Tl3SO3F3 (R3)

This crystal was modelled from Tl3TeO3F3 (R3; itself a constructed crystal) by replacing Te by S.

Method
VASP relaxed the cell in r2SCAN, with PBE PAW potentials (O, F, S, Tl_d), a 520 eV cutoff, Gaussian smearing of 0.02 eV. A copy was also relaxed with the hybrid HSE06 (VASP) and PBEsol (VASP).

Computing times, on virtual CPUs of a shared Intel Xeon server
Method | k-points | One run
r2SCAN (VASP) | 5×5×5 | 5.4 min on 4 CPUs
PBEsol (VASP) | 5×5×5 | 3.1 min on 2 CPUs
HSE06 (VASP) | 2×2×2 | 8.9 min on 2 CPUs
revPBE0 (VASP) | 3×3×3 | 3.6 min on 16 CPUs
One run is the wall time to compute the 10-atom cell from scratch, at fixed geometry with those k-points, plus any analysis of its bands, orbitals and charges, which differs between methods. Semilocal runs correct the energies, forces and stresses of HSE06 (VASP) for a coarse k-mesh, and a single run's time leaves them out.

An atom moved by 1.6 Å as the cell relaxed, so its bonds may not be those that it was built with. Spin-orbit coupling is left out of the properties listed below, though the crystal holds Tl. The formation energy's elemental references include the S8 molecule. Optical values are for the mean permittivity over polarisations, from direct transitions, broadened by 0.1 eV or more, and lack excitons, local fields and phonons. They have a k-mesh of their own (8×8×8), which can leave them a few per cent off. The onset of absorption is not the band gap. In tests on known crystals, it was typically 23% too low in PBEsol and 8% too low in r2SCAN. The HSE06 k-mesh is coarse, which can put its gap about 0.1 eV off.

Structure
The crystal is trigonal (R3). Its primitive cell in extended XYZ format, in Å:
10
Lattice="3.1675 1.8287 6.4212 -3.1675 1.8287 6.4212 0 -3.6575 6.4212" pbc="T T T"
O -2.036 0.967 10.947
O 1.856 1.28 10.947
O 0.18 -2.247 10.947
F 2.014 0.105 7.28
F -0.916 -1.796 7.28
F -1.098 1.691 7.28
S 0 0 4.561
Tl 0 0 18.763
Tl 0 0 14.768
Tl 0 0 8.688

Properties
Band gap (eV): r2SCAN gives 2.14, HSE06 gives 3.25, PBEsol gives 1.57
Formation energy (eV/atom): r2SCAN gives −1.506, HSE06 gives −1.448, PBEsol gives −1.389
Volume per atom (Å³): r2SCAN gives 22.32, HSE06 gives 25.57, PBEsol gives 22.30
Onset of strong absorption (10 per μm), in eV: r2SCAN gives 2.48, PBEsol gives 1.97

In r2SCAN the gap is indirect; the valence edge is mainly F p and Tl s; the conduction edge is mainly O p and S p. The hybrid revPBE0 in the program VASP disagrees on the onset of strong absorption (10 per μm), giving 3.91 eV. The machine-learned potential SevenNet-0 has no result, as it relaxes the crystal to another structure.